Relaxed structures: P41212 MgAs4(101) on I-42d AgAlS2(110)

2 cells of MgAs4(101) on 4 of AgAlS2(110), with [010] along [001]; the film is strained by −3.6% and −4.8% in the plane and +3.5% along its normal. The learned potential PET-MAD placed the film on the substrate, for up to three pairs of terminations. DFT then relaxed up to 6 Å on each side of the interface, with the rest of the substrate held and the rest of the film rigid, and the same atoms of each slab alone.

The interface (36 Ag, 36 Al, 160 As, 40 Mg and 72 S atoms), relaxed in r2SCAN+rVV10:
344
Lattice="-8.083 6.348 0 -9.9708 -12.696 0 0 0 57.6" pbc="T T F"
S -11.866 -8.868 6.854
S -13.415 -2.52 6.854
S -6.881 -2.52 6.854
S -8.43 3.828 6.854
S -15.598 -5.472 7.518
S -9.064 -5.472 7.518
S -10.612 0.876 7.518
S -4.078 0.876 7.518
Ag -11.269 -6.707 7.835
Ag -12.818 -0.359 7.835
Ag -6.284 -0.359 7.835
Ag -7.832 5.989 7.835
Al -13.537 -9.697 7.897
Al -15.086 -3.349 7.897
Al -8.552 -3.349 7.897
Al -10.101 2.999 7.897
Ag -10.991 -9.421 9.154
S -14.984 -8.654 9.236
S -8.45 -8.654 9.236
Ag -12.54 -3.073 9.154
Ag -6.005 -3.073 9.154
S -9.999 -2.306 9.236
S -3.465 -2.306 9.236
Ag -7.554 3.275 9.154
Al -14.776 -6.403 9.376
Al -8.242 -6.403 9.376
Al -9.791 -0.055 9.376
Al -3.257 -0.055 9.376
S -12.665 -5.624 9.625
S -6.131 -5.624 9.625
S -7.68 0.724 9.625
S -1.146 0.724 9.625
S -15.895 -5.724 11.233
S -9.361 -5.724 11.233
S -10.91 0.624 11.233
S -4.375 0.624 11.233
Al -18.049 -6.347 11.418
Al -11.515 -6.347 11.418
Ag -15.549 -3.208 11.429
Ag -9.015 -3.208 11.429
Al -13.063 0.001 11.418
Al -6.529 0.001 11.418
Ag -10.563 3.14 11.429
Ag -4.029 3.14 11.429
S -11.631 -8.601 11.552
S -13.18 -2.253 11.552
S -6.646 -2.253 11.552
S -8.195 4.095 11.552
S -10.871 -11.762 13.249
S -12.42 -5.415 13.249
S -5.886 -5.415 13.249
S -7.435 0.933 13.249
Al -10.745 -9.522 13.427
Ag -14.787 -6.348 13.427
Ag -8.252 -6.348 13.427
Al -12.294 -3.174 13.427
Al -5.76 -3.174 13.427
Ag -9.801 0 13.427
Ag -3.267 0 13.427
Al -7.309 3.174 13.427
S -8.598 -8.868 13.605
S -10.147 -2.52 13.605
S -3.613 -2.52 13.605
S -5.162 3.828 13.605
S -11.865 -8.868 15.267
S -13.414 -2.52 15.267
S -6.88 -2.52 15.267
S -8.429 3.828 15.267
Al -7.478 -9.522 15.445
Ag -11.52 -6.348 15.445
Ag -4.985 -6.348 15.445
Al -9.027 -3.174 15.445
Al -2.493 -3.174 15.445
Ag -6.534 0 15.445
Ag 0 0 15.445
Al -4.042 3.174 15.445
S -15.687 -5.415 15.623
S -9.153 -5.415 15.623
S -10.702 0.933 15.623
S -4.168 0.933 15.623
S -14.913 -8.589 17.285
S -8.379 -8.588 17.285
S -9.927 -2.241 17.285
S -3.393 -2.241 17.285
Ag -10.745 -9.522 17.463
Al -14.787 -6.348 17.463
Al -8.252 -6.348 17.463
Ag -12.294 -3.174 17.463
Ag -5.76 -3.174 17.463
Al -9.801 0 17.463
Al -3.267 0 17.463
Ag -7.309 3.174 17.463
S -12.64 -5.694 17.641
S -6.106 -5.694 17.641
S -7.655 0.654 17.641
S -1.12 0.654 17.641
S -15.941 -5.533 19.202
S -9.326 -5.708 19.346
S -4.427 0.637 19.257
S -10.991 0.69 19.258
Ag -13.884 -9.548 19.419
Al -9.947 -12.662 19.459
Al -11.481 -6.337 19.493
Al -5.057 -6.329 19.536
Al -6.556 -0.08 19.456
S -8.29 4.148 19.521
Ag -9.154 -3.165 19.576
Ag -2.603 -3.109 19.556
Ag -7.594 -9.323 19.704
S -11.548 -8.593 19.734
S -6.739 -2.312 19.689
S -13.206 -2.245 19.712
Ag -14.659 -6.426 21.099
S -7.625 0.945 21.135
S -12.323 -5.356 21.349
Ag -3.035 0.042 21.277
Al -7.304 3.16 21.268
S -10.697 -11.814 21.396
S -5.806 -5.509 21.477
Ag -10.122 0.079 21.502
S -5.203 3.828 21.515
Al -10.754 -9.567 21.627
Ag -8.211 -6.285 21.604
Al -5.939 -3.279 21.581
Al -12.271 -3.098 21.582
S -3.81 -2.461 21.706
S -10.128 -2.476 21.859
S -8.636 -8.827 22.025
Al -10.412 2.627 22.704
S -8.575 3.86 22.996
S -4.569 0.735 23.131
S -12.095 -9.002 23.349
Ag -6.942 -0.162 23.285
S -13.42 -2.297 23.437
Al -4.274 2.907 23.371
S -15.087 -5.678 23.465
S -6.86 -2.644 23.548
Ag -17.516 -6.213 23.599
Al -15.42 -3.489 23.596
Ag -11.842 -6.13 23.685
S -9.202 -5.315 23.779
Al -9.055 -3.051 23.816
S -10.348 0.813 23.849
Mg -7.872 2.432 24.884
Mg -3.542 -0.34 24.96
Ag -4.327 -5.253 25.243
As -12.304 -3.552 25.236
As -5.603 3.746 25.238
As -1.227 0.626 25.306
As -8.236 -6.528 25.493
Mg -11.613 -9.61 25.833
Mg -15.642 -6.448 25.825
As -3.658 -2.784 25.931
As -7.512 0.029 25.929
As -11.619 -6.984 26.088
As -15.702 -3.83 26.065
As -10.236 -2.602 26.102
As -6.347 -5.61 26.679
As -9.45 3.612 26.689
As -5.315 0.438 26.772
As -13.781 -2.787 27.086
As -10.838 -0.299 27.101
As -6.931 -3.303 27.241
As -9.815 -6.006 27.297
As -5.348 2.768 27.437
As -1.228 -0.42 27.46
As -9.422 -9.608 27.561
As -13.43 -6.477 27.56
As -13.003 -10.029 28.047
As -16.983 -6.904 28.083
As -4.675 -2.836 28.115
As -8.642 0.226 28.051
As -12.999 -4.421 28.725
As -8.936 -7.669 28.846
As -9.131 2.501 28.786
As -5.069 -0.587 28.91
Mg -6.399 -7.074 29.039
Mg -10.43 -3.959 29.081
As -16.794 -4.857 29.317
As -11.939 -0.128 29.307
As -12.786 -8.022 29.352
As -7.948 -3.196 29.446
Mg -2.818 0.565 29.666
Mg -6.912 3.719 29.682
Mg -3.211 -4.029 30.34
Mg -7.244 -0.828 30.413
As -10.707 -10.819 30.603
As -14.784 -7.65 30.617
As -7.053 -4.989 30.825
As -11.094 -1.815 30.825
Mg -10.51 -8.23 30.992
Mg -14.552 -5.057 30.992
As -10.476 -5.605 31.266
As -14.517 -2.431 31.266
As -2.591 -1.556 31.27
As -6.633 1.618 31.27
As -4.313 1.706 31.892
As -8.354 4.88 31.892
As -5.187 -4.274 32.166
As -9.229 -1.1 32.166
As -8.703 -4.763 32.632
As -5.784 -2.01 32.65
As -12.744 -1.589 32.632
As -9.825 1.164 32.65
As -10.275 -11.883 32.731
As -14.316 -8.709 32.731
As -8.289 -8.389 32.755
As -12.33 -5.215 32.755
As -11.969 -8.736 33.212
As -16.01 -5.562 33.212
As -3.557 -1.5 33.483
As -7.598 1.674 33.483
As -7.879 -6.47 34.123
As -11.92 -3.296 34.123
As -4.031 0.771 34.102
As -8.073 3.945 34.102
Mg -5.342 -5.816 34.388
Mg -9.383 -2.642 34.388
As -11.724 -6.761 34.562
As -15.766 -3.587 34.562
As -6.897 -1.857 34.8
As -10.938 1.317 34.8
Mg -11.782 -10.786 34.948
Mg -15.823 -7.612 34.948
Mg -2.128 -2.664 35.713
Mg -6.17 0.51 35.713
As -9.663 -9.523 35.869
As -13.705 -6.349 35.869
As -6.015 -3.668 36.114
As -10.057 -0.494 36.114
Mg -9.473 -6.909 36.281
Mg -13.514 -3.735 36.281
As -9.438 -4.284 36.555
As -13.48 -1.11 36.555
As -1.553 -0.234 36.559
As -5.595 2.94 36.559
As -13.246 -9.669 37.181
As -17.287 -6.495 37.181
As -4.149 -2.952 37.455
As -8.191 0.222 37.455
As -7.665 -3.442 37.921
As -4.746 -0.688 37.938
As -11.707 -0.268 37.921
As -8.787 2.486 37.938
As -9.237 -10.562 38.019
As -13.278 -7.388 38.019
As -7.251 -7.067 38.044
As -11.293 -3.893 38.044
As -10.931 -7.415 38.501
As -14.973 -4.241 38.501
As -2.519 -0.179 38.772
As -6.561 2.995 38.772
As -6.841 -5.148 39.412
As -10.883 -1.974 39.412
As -2.994 2.092 39.391
As -7.035 5.266 39.391
Mg -4.304 -4.494 39.677
Mg -8.345 -1.321 39.677
As -10.687 -5.44 39.851
As -14.728 -2.266 39.851
As -5.859 -0.535 40.089
As -9.901 2.639 40.089
Mg -10.744 -9.465 40.237
Mg -14.785 -6.291 40.237
Mg -1.091 -1.342 41.002
Mg -5.132 1.832 41.002
As -8.625 -8.202 41.158
As -12.667 -5.028 41.158
As -4.977 -2.347 41.403
As -9.019 0.827 41.403
Mg -8.435 -5.588 41.57
Mg -12.476 -2.414 41.57
As -10.486 -11.609 41.848
As -14.528 -8.435 41.848
As -8.401 -2.962 41.844
As -12.442 0.212 41.844
As -12.208 -8.348 42.47
As -16.25 -5.174 42.47
As -3.112 -1.631 42.743
As -7.153 1.543 42.743
As -6.627 -2.121 43.209
As -3.708 0.633 43.227
As -10.669 1.053 43.209
As -7.75 3.807 43.227
As -8.199 -9.24 43.308
As -12.241 -6.066 43.308
As -6.213 -5.746 43.333
As -10.255 -2.572 43.333
As -9.894 -6.094 43.79
As -13.935 -2.92 43.79
As -1.481 1.142 44.061
As -5.523 4.316 44.061
As -11.927 -9.282 44.68
As -15.968 -6.108 44.68
As -5.803 -3.827 44.701
As -9.845 -0.653 44.701
Mg -3.266 -3.173 44.966
Mg -7.308 0.001 44.966
As -9.649 -4.119 45.14
As -13.691 -0.945 45.14
As -4.822 0.786 45.378
As -8.863 3.96 45.378
Mg -9.708 -8.105 45.586
Mg -13.75 -4.931 45.586
Mg -4.049 3.158 46.265
Mg -8.09 6.332 46.265
As -7.543 -6.867 46.492
As -11.585 -3.693 46.492
As -3.982 -1.068 46.615
As -8.024 2.106 46.615
Mg -7.347 -4.264 46.936
Mg -11.388 -1.09 46.936
As -9.414 -10.275 47.134
As -13.456 -7.101 47.134
As -7.416 -1.632 47.1
As -11.457 1.542 47.1
As -11.133 -6.992 47.831
As -15.175 -3.818 47.831
As -2.087 -0.284 47.828
As -6.128 2.89 47.828
As -5.611 -0.799 48.428
As -9.652 2.375 48.428
As -2.884 1.86 48.576
As -6.926 5.034 48.576
As -7.092 -7.871 48.653
As -11.133 -4.697 48.653
As -5.162 -4.427 48.76
As -9.203 -1.253 48.76
As -10.573 -10.205 49.251
As -14.614 -7.031 49.251
As -8.747 -4.753 49.284
As -12.789 -1.579 49.284
As -10.739 -7.935 50.044
As -14.781 -4.761 50.044
Mg -2.244 -1.719 49.977
Mg -6.285 1.455 49.977
As -4.927 -2.417 50.076
As -8.968 0.757 50.076
As -8.444 -2.753 50.462
As -12.486 0.421 50.462
Mg -13.182 -8.757 50.642
Mg -17.224 -5.583 50.642
As -3.773 1.457 50.84
As -7.814 4.631 50.84

The strained slab of P41212 MgAs4(101) alone (160 As and 40 Mg atoms), relaxed in r2SCAN+rVV10:
200
Lattice="-8.083 6.348 0 -9.9708 -12.696 0 0 0 40.32" pbc="T T F"
As -1.076 0.652 7.246
As -5.119 3.827 7.245
Mg -3.413 -0.392 7.395
Mg -7.456 2.782 7.394
As -8.06 -6.617 7.73
As -12.102 -3.44 7.732
As -3.636 -2.977 7.993
As -7.679 0.197 7.993
Mg -11.675 -9.619 8.134
As -11.594 -6.845 8.05
Mg -15.72 -6.444 8.132
As -15.636 -3.668 8.051
As -6.153 -5.63 8.588
As -10.195 -2.453 8.587
As -5.432 0.544 8.812
As -9.474 3.718 8.812
As -9.752 -6.057 9.39
As -6.868 -3.423 9.424
As -13.793 -2.881 9.392
As -10.909 -0.247 9.424
As -1.282 -0.267 9.512
As -5.324 2.907 9.512
As -9.313 -9.682 9.685
As -13.355 -6.509 9.683
As -4.617 -2.856 10.216
As -8.658 0.319 10.217
As -13.038 -10.062 10.299
As -17.079 -6.887 10.299
As -5.084 -0.578 10.924
As -9.126 2.597 10.925
As -8.937 -7.711 10.992
As -12.978 -4.539 10.99
Mg -6.382 -7.155 11.199
Mg -10.424 -3.982 11.198
As -12.762 -8.027 11.517
As -16.803 -4.853 11.518
As -7.93 -3.214 11.598
As -11.971 -0.04 11.599
Mg -2.859 0.542 11.85
Mg -6.9 3.717 11.85
Mg -3.208 -3.979 12.515
Mg -7.249 -0.805 12.515
As -10.73 -10.82 12.777
As -14.771 -7.645 12.777
As -7.053 -4.99 12.995
As -11.095 -1.816 12.995
Mg -10.511 -8.232 13.162
Mg -14.552 -5.058 13.162
As -10.477 -5.606 13.436
As -14.518 -2.432 13.436
As -2.592 -1.557 13.44
As -6.633 1.617 13.44
As -4.313 1.705 14.062
As -8.355 4.879 14.062
As -5.188 -4.275 14.336
As -9.229 -1.101 14.336
As -8.703 -4.764 14.802
As -5.784 -2.011 14.819
As -12.745 -1.59 14.802
As -9.826 1.163 14.819
As -10.275 -11.884 14.9
As -14.317 -8.71 14.9
As -8.289 -8.39 14.925
As -12.331 -5.216 14.925
As -11.97 -8.737 15.382
As -16.011 -5.563 15.382
As -3.557 -1.501 15.653
As -7.599 1.673 15.653
As -7.88 -6.471 16.293
As -11.921 -3.297 16.293
As -4.032 0.77 16.272
As -8.073 3.944 16.272
Mg -5.342 -5.817 16.558
Mg -9.384 -2.643 16.558
As -11.725 -6.762 16.732
As -15.767 -3.588 16.732
As -6.898 -1.858 16.97
As -10.939 1.316 16.97
Mg -11.782 -10.787 17.118
Mg -15.824 -7.613 17.118
Mg -2.129 -2.665 17.883
Mg -6.171 0.509 17.883
As -9.664 -9.524 18.039
As -13.705 -6.35 18.039
As -6.016 -3.669 18.284
As -10.057 -0.495 18.284
Mg -9.473 -6.91 18.451
Mg -13.515 -3.736 18.451
As -9.439 -4.285 18.725
As -13.48 -1.111 18.725
As -1.554 -0.235 18.729
As -5.596 2.939 18.729
As -13.246 -9.67 19.351
As -17.288 -6.496 19.351
As -4.15 -2.953 19.625
As -8.192 0.221 19.625
As -7.666 -3.443 20.091
As -4.747 -0.689 20.108
As -11.707 -0.269 20.091
As -8.788 2.485 20.108
As -9.238 -10.563 20.189
As -13.279 -7.389 20.189
As -7.252 -7.068 20.213
As -11.293 -3.894 20.213
As -10.932 -7.416 20.671
As -14.973 -4.242 20.671
As -2.52 -0.18 20.942
As -6.561 2.994 20.942
As -6.842 -5.149 21.582
As -10.883 -1.975 21.582
As -2.994 2.091 21.561
As -7.036 5.265 21.561
Mg -4.305 -4.495 21.847
Mg -8.346 -1.322 21.847
As -10.687 -5.441 22.021
As -14.729 -2.267 22.021
As -5.86 -0.536 22.259
As -9.901 2.638 22.259
Mg -10.745 -9.466 22.407
Mg -14.786 -6.292 22.407
Mg -1.091 -1.343 23.172
Mg -5.133 1.831 23.172
As -8.626 -8.203 23.328
As -12.668 -5.029 23.328
As -4.978 -2.348 23.573
As -9.02 0.826 23.573
Mg -8.436 -5.589 23.74
Mg -12.477 -2.415 23.74
As -10.487 -11.61 24.018
As -14.529 -8.436 24.018
As -8.401 -2.963 24.014
As -12.443 0.211 24.014
As -12.209 -8.349 24.64
As -16.25 -5.175 24.64
As -3.113 -1.632 24.913
As -7.154 1.542 24.913
As -6.628 -2.122 25.379
As -3.709 0.632 25.397
As -10.67 1.052 25.379
As -7.751 3.806 25.397
As -8.2 -9.241 25.478
As -12.241 -6.067 25.478
As -6.214 -5.747 25.502
As -10.256 -2.573 25.502
As -9.894 -6.095 25.959
As -13.936 -2.921 25.959
As -1.482 1.141 26.231
As -5.524 4.315 26.231
As -11.927 -9.283 26.85
As -15.969 -6.109 26.85
As -5.804 -3.828 26.871
As -9.846 -0.654 26.871
Mg -3.267 -3.174 27.136
Mg -7.309 0 27.136
As -9.65 -4.12 27.31
As -13.691 -0.946 27.31
As -4.822 0.785 27.548
As -8.864 3.959 27.548
Mg -9.709 -8.106 27.756
Mg -13.75 -4.932 27.756
Mg -4.049 3.157 28.435
Mg -8.091 6.331 28.435
As -7.544 -6.868 28.662
As -11.586 -3.694 28.662
As -3.983 -1.069 28.785
As -8.024 2.105 28.785
Mg -7.348 -4.265 29.106
Mg -11.389 -1.091 29.106
As -9.415 -10.276 29.304
As -13.457 -7.102 29.304
As -7.417 -1.633 29.27
As -11.458 1.541 29.27
As -11.134 -6.993 30.001
As -15.175 -3.819 30.001
As -2.088 -0.285 29.997
As -6.129 2.889 29.997
As -5.612 -0.8 30.598
As -9.653 2.374 30.598
As -2.885 1.859 30.746
As -6.926 5.033 30.746
As -7.093 -7.872 30.823
As -11.134 -4.698 30.823
As -5.162 -4.428 30.93
As -9.204 -1.254 30.93
As -10.574 -10.206 31.421
As -14.615 -7.032 31.421
As -8.748 -4.754 31.454
As -12.789 -1.58 31.454
Mg -2.244 -1.72 32.147
Mg -6.286 1.454 32.147
As -10.74 -7.936 32.214
As -14.781 -4.762 32.214
As -4.927 -2.418 32.246
As -8.969 0.756 32.246
As -8.445 -2.754 32.632
As -12.486 0.42 32.632
Mg -13.183 -8.758 32.812
Mg -17.224 -5.584 32.812
As -3.774 1.456 33.01
As -7.815 4.63 33.01

The interface (36 Ag, 36 Al, 160 As, 40 Mg and 72 S atoms), relaxed in r2SCAN+rVV10:
344
Lattice="-8.083 6.348 0 -9.9708 -12.696 0 0 0 57.6" pbc="T T F"
S -11.866 -8.868 6.598
S -13.415 -2.52 6.598
S -6.881 -2.52 6.598
S -8.43 3.828 6.598
S -15.598 -5.472 7.262
S -9.064 -5.472 7.262
S -10.612 0.876 7.262
S -4.078 0.876 7.262
Al -13.537 -9.697 7.641
Ag -11.269 -6.707 7.579
Al -15.086 -3.349 7.641
Al -8.552 -3.349 7.641
Ag -12.818 -0.359 7.579
Ag -6.284 -0.359 7.579
Al -10.101 2.999 7.641
Ag -7.832 5.989 7.579
Ag -10.991 -9.421 8.898
Ag -12.54 -3.073 8.898
Ag -6.005 -3.073 8.898
Ag -7.554 3.275 8.898
S -14.984 -8.654 8.98
S -8.45 -8.654 8.98
S -9.999 -2.306 8.98
S -3.465 -2.306 8.98
Al -14.776 -6.403 9.12
Al -8.242 -6.403 9.12
Al -9.791 -0.055 9.12
Al -3.257 -0.055 9.12
S -12.665 -5.624 9.369
S -6.131 -5.624 9.369
S -7.68 0.724 9.369
S -1.146 0.724 9.369
S -15.895 -5.724 10.977
S -9.361 -5.724 10.977
S -10.91 0.624 10.977
S -4.375 0.624 10.977
Al -18.049 -6.347 11.162
Al -11.515 -6.347 11.162
Ag -15.549 -3.208 11.173
Ag -9.015 -3.208 11.173
Al -13.063 0.001 11.162
Al -6.529 0.001 11.162
Ag -10.563 3.14 11.173
Ag -4.029 3.14 11.173
S -11.631 -8.601 11.296
S -13.18 -2.253 11.296
S -6.646 -2.253 11.296
S -8.195 4.095 11.296
S -10.871 -11.762 12.993
S -12.42 -5.415 12.993
S -5.886 -5.415 12.993
S -7.435 0.933 12.993
Al -10.745 -9.522 13.171
Ag -14.787 -6.348 13.171
Ag -8.252 -6.348 13.171
Al -12.294 -3.174 13.171
Al -5.76 -3.174 13.171
Ag -9.801 0 13.171
Ag -3.267 0 13.171
Al -7.309 3.174 13.171
S -8.598 -8.868 13.349
S -10.147 -2.52 13.349
S -3.613 -2.52 13.349
S -5.162 3.828 13.349
S -11.865 -8.868 15.011
S -13.414 -2.52 15.011
S -6.88 -2.52 15.011
S -8.429 3.828 15.011
Al -7.478 -9.522 15.189
Ag -11.52 -6.348 15.189
Ag -4.985 -6.348 15.189
Al -9.027 -3.174 15.189
Al -2.493 -3.174 15.189
Ag -6.534 0 15.189
Ag 0 0 15.189
Al -4.042 3.174 15.189
S -15.687 -5.415 15.367
S -9.153 -5.415 15.367
S -10.702 0.933 15.367
S -4.168 0.933 15.367
S -14.913 -8.589 17.029
S -8.379 -8.588 17.029
S -9.927 -2.241 17.029
S -3.393 -2.241 17.029
Ag -10.745 -9.522 17.207
Al -14.787 -6.348 17.207
Al -8.252 -6.348 17.207
Ag -12.294 -3.174 17.207
Ag -5.76 -3.174 17.207
Al -9.801 0 17.207
Al -3.267 0 17.207
Ag -7.309 3.174 17.207
S -12.64 -5.694 17.385
S -6.106 -5.694 17.385
S -7.655 0.654 17.385
S -1.12 0.654 17.385
S -4.443 0.701 18.965
S -9.392 -5.702 19.072
S -15.862 -5.644 19.065
S -10.928 0.612 19.074
Al -9.943 -12.577 19.238
Al -11.547 -6.375 19.226
Al -6.541 -0.07 19.184
Ag -10.536 3.136 19.159
S -8.227 4.211 19.244
Ag -7.431 -9.454 19.289
Al -5.027 -6.378 19.264
Ag -4.178 3.228 19.342
S -11.737 -8.616 19.377
Ag -9.145 -3.157 19.36
S -13.087 -2.283 19.482
S -6.706 -2.303 19.451
Ag -2.941 -0.129 20.798
S -7.538 1.033 20.865
Al -7.135 3.261 20.927
S -12.484 -5.414 21.055
S -10.716 -11.768 21.179
S -5.836 -5.556 21.18
Al -5.753 -3.342 21.23
Al -10.952 -9.523 21.298
S -8.818 -8.622 21.31
Ag -9.923 -0.127 21.295
Al -12.168 -3.189 21.375
S -3.625 -2.553 21.352
S -15.134 -8.59 21.49
Ag -14.97 -6.002 21.536
Ag -8.332 -6.04 21.46
S -9.999 -2.649 21.794
Al -10.222 2.507 22.352
Al -15.485 -3.407 22.538
S -4.464 0.948 22.605
S -8.491 3.896 22.62
Ag -6.648 -0.309 22.845
Ag -11.243 -6.579 22.933
S -12.12 -8.901 23.132
S -13.485 -2.695 23.137
S -6.602 -2.745 23.251
Al -4.423 3.148 23.523
S -16.146 -5.156 23.601
S -10.523 0.779 23.562
Al -8.791 -3.423 23.681
S -9.177 -5.627 23.849
As -3.215 -0.228 24.127
As -7.158 2.808 24.231
Ag -10.675 -12.089 24.264
Ag -13.157 -1.054 24.993
Mg -4.387 -2.426 25.123
Mg -8.561 0.766 25.125
As -7.977 4.73 25.543
As -8.829 -1.811 25.638
As -3.968 1.557 25.573
As -14.52 -7.502 25.671
Mg -14.752 -4.856 25.653
As -4.734 -4.946 25.768
As -10.629 -10.05 25.859
Mg -10.445 -6.691 25.859
As -11.113 -2.079 26.375
As -7.035 -5.018 26.526
As -1.971 -2.162 26.645
As -6.051 1.089 26.69
As -6.768 -7.34 27.147
As -10.957 -4.357 27.206
As -5.546 -1.204 27.216
As -8.815 -10.704 27.307
As -12.749 -7.62 27.33
As -2.259 1.557 27.293
As -9.605 1.923 27.294
As -6.31 4.586 27.267
As -13.304 -4.092 27.72
As -7.795 -1.829 27.913
As -9.031 -7.22 27.951
As -11.841 1.285 27.993
As -11.232 -0.991 28.547
As -17.238 -6.341 28.615
As -13.235 -9.5 28.722
As -7.237 -4.008 28.701
Mg -1.758 -0.661 28.918
Mg -5.824 2.504 28.992
As -13.572 -6.071 29.081
As -9.407 -9.233 29.165
As -4.326 -1.407 29.305
Mg -13.558 -1.929 29.371
As -8.377 1.737 29.361
Mg -9.514 -5.107 29.477
Mg -5.077 -3.785 30.273
Mg -9.158 -0.622 30.279
As -11.579 -6.464 30.423
As -15.518 -3.309 30.472
As -5.223 0.378 30.684
As -9.265 3.552 30.684
Mg -11.737 -9.077 30.851
Mg -15.778 -5.903 30.851
As -5.644 -6.229 31.129
As -9.685 -3.055 31.129
As -1.8 0.994 31.125
As -5.842 4.168 31.125
As -7.963 -6.317 31.751
As -12.005 -3.143 31.751
As -3.048 -3.511 32.025
As -7.089 -0.338 32.025
As -6.492 -2.601 32.509
As -3.573 0.152 32.491
As -10.534 0.573 32.509
As -7.615 3.326 32.491
As -9.917 -12.092 32.614
As -13.958 -8.918 32.614
As -7.931 -8.598 32.59
As -11.972 -5.424 32.59
As -10.278 -8.571 33.071
As -14.32 -5.397 33.071
As -8.719 -3.111 33.343
As -12.761 0.063 33.343
As -8.245 -5.382 33.961
As -12.286 -2.208 33.961
As -4.397 1.859 33.983
As -8.439 5.033 33.983
Mg -2.893 -1.969 34.248
Mg -6.935 1.205 34.248
As -10.523 -10.546 34.421
As -14.564 -7.372 34.421
As -5.379 -2.754 34.659
As -9.421 0.42 34.659
Mg -10.465 -6.521 34.807
Mg -14.507 -3.347 34.807
Mg -6.106 -5.121 35.572
Mg -10.148 -1.947 35.572
As -12.584 -7.784 35.728
As -16.625 -4.61 35.728
As -6.261 -0.943 35.973
As -10.303 2.231 35.973
Mg -12.774 -10.398 36.14
Mg -16.816 -7.224 36.14
As -6.681 -7.551 36.418
As -10.723 -4.377 36.418
As -2.838 -0.327 36.414
As -6.879 2.846 36.414
As -9.001 -7.638 37.04
As -13.043 -4.464 37.04
As -4.085 -4.833 37.314
As -8.127 -1.659 37.314
As -7.53 -3.923 37.797
As -4.611 -1.169 37.78
As -11.572 -0.749 37.797
As -8.653 2.005 37.78
As -8.969 -9.919 37.879
As -13.01 -6.745 37.879
As -0.984 -0.718 37.903
As -5.025 2.456 37.903
As -11.316 -9.892 38.36
As -15.357 -6.718 38.36
As -9.757 -4.432 38.631
As -13.799 -1.258 38.631
As -9.283 -6.703 39.25
As -13.324 -3.529 39.25
As -5.435 0.537 39.271
As -9.476 3.711 39.271
Mg -3.931 -3.291 39.536
Mg -7.972 -0.117 39.536
As -1.589 0.829 39.71
As -5.631 4.003 39.71
As -6.417 -4.076 39.948
As -10.458 -0.902 39.948
Mg -11.503 -7.843 40.096
Mg -15.544 -4.669 40.096
Mg -7.144 -6.442 40.861
Mg -11.185 -3.269 40.861
As -13.621 -9.105 41.017
As -17.663 -5.931 41.017
As -7.299 -2.265 41.262
As -11.34 0.909 41.262
Mg -3.841 0.977 41.429
Mg -7.883 4.151 41.429
As -7.719 -8.872 41.707
As -11.76 -5.698 41.707
As -3.876 -1.649 41.703
As -7.917 1.525 41.703
As -10.039 -8.959 42.329
As -14.08 -5.785 42.329
As -5.123 -6.154 42.603
As -9.164 -2.98 42.603
As -8.568 -5.244 43.086
As -5.649 -2.49 43.069
As -12.609 -2.07 43.086
As -9.69 0.684 43.069
As -10.006 -11.241 43.167
As -14.048 -8.067 43.167
As -2.021 -2.039 43.192
As -6.063 1.135 43.192
As -2.383 1.483 43.649
As -6.424 4.657 43.649
As -10.795 -5.753 43.92
As -14.836 -2.579 43.92
As -10.32 -8.024 44.539
As -14.362 -4.851 44.539
As -6.473 -0.784 44.56
As -10.514 2.39 44.56
Mg -4.968 -4.612 44.825
Mg -9.01 -1.438 44.825
As -2.627 -0.492 44.999
As -6.669 2.682 44.999
As -7.455 -5.397 45.237
As -11.496 -2.223 45.237
Mg -12.559 -9.129 45.424
Mg -16.601 -5.955 45.424
Mg -8.317 -7.757 46.184
Mg -12.358 -4.583 46.184
As -8.334 -3.555 46.431
As -0.705 -0.891 46.417
As -12.376 -0.381 46.431
As -4.747 2.283 46.417
Mg -4.931 -0.4 46.707
Mg -8.973 2.774 46.707
As -8.664 -10.203 47.111
As -12.706 -7.029 47.111
As -4.861 -3.014 47.051
As -8.902 0.16 47.051
As -6.116 -7.73 47.583
As -10.157 -4.556 47.583
As -11.018 -10.042 47.655
As -15.059 -6.868 47.655
As -6.765 -3.785 48.272
As -10.806 -0.611 48.272
As -1.254 0.395 48.424
As -5.295 3.569 48.424
As -9.262 -6.575 48.485
As -3.01 -3.578 48.498
As -13.304 -3.401 48.485
As -7.051 -0.404 48.498
As -3.577 -0.144 49.07
As -7.619 3.03 49.07
As -11.521 -6.93 49.297
As -15.562 -3.756 49.297
Mg -5.996 -5.99 49.379
Mg -10.037 -2.816 49.379
As -11.033 -9.242 49.95
As -15.074 -6.068 49.95
As -7.491 -2.259 49.99
As -11.533 0.915 49.99
Mg -13.51 -9.806 50.204
Mg -17.551 -6.632 50.204
As -3.009 -2.096 50.434
As -7.05 1.078 50.434
As -4.695 0.82 51.105
As -8.737 3.994 51.105
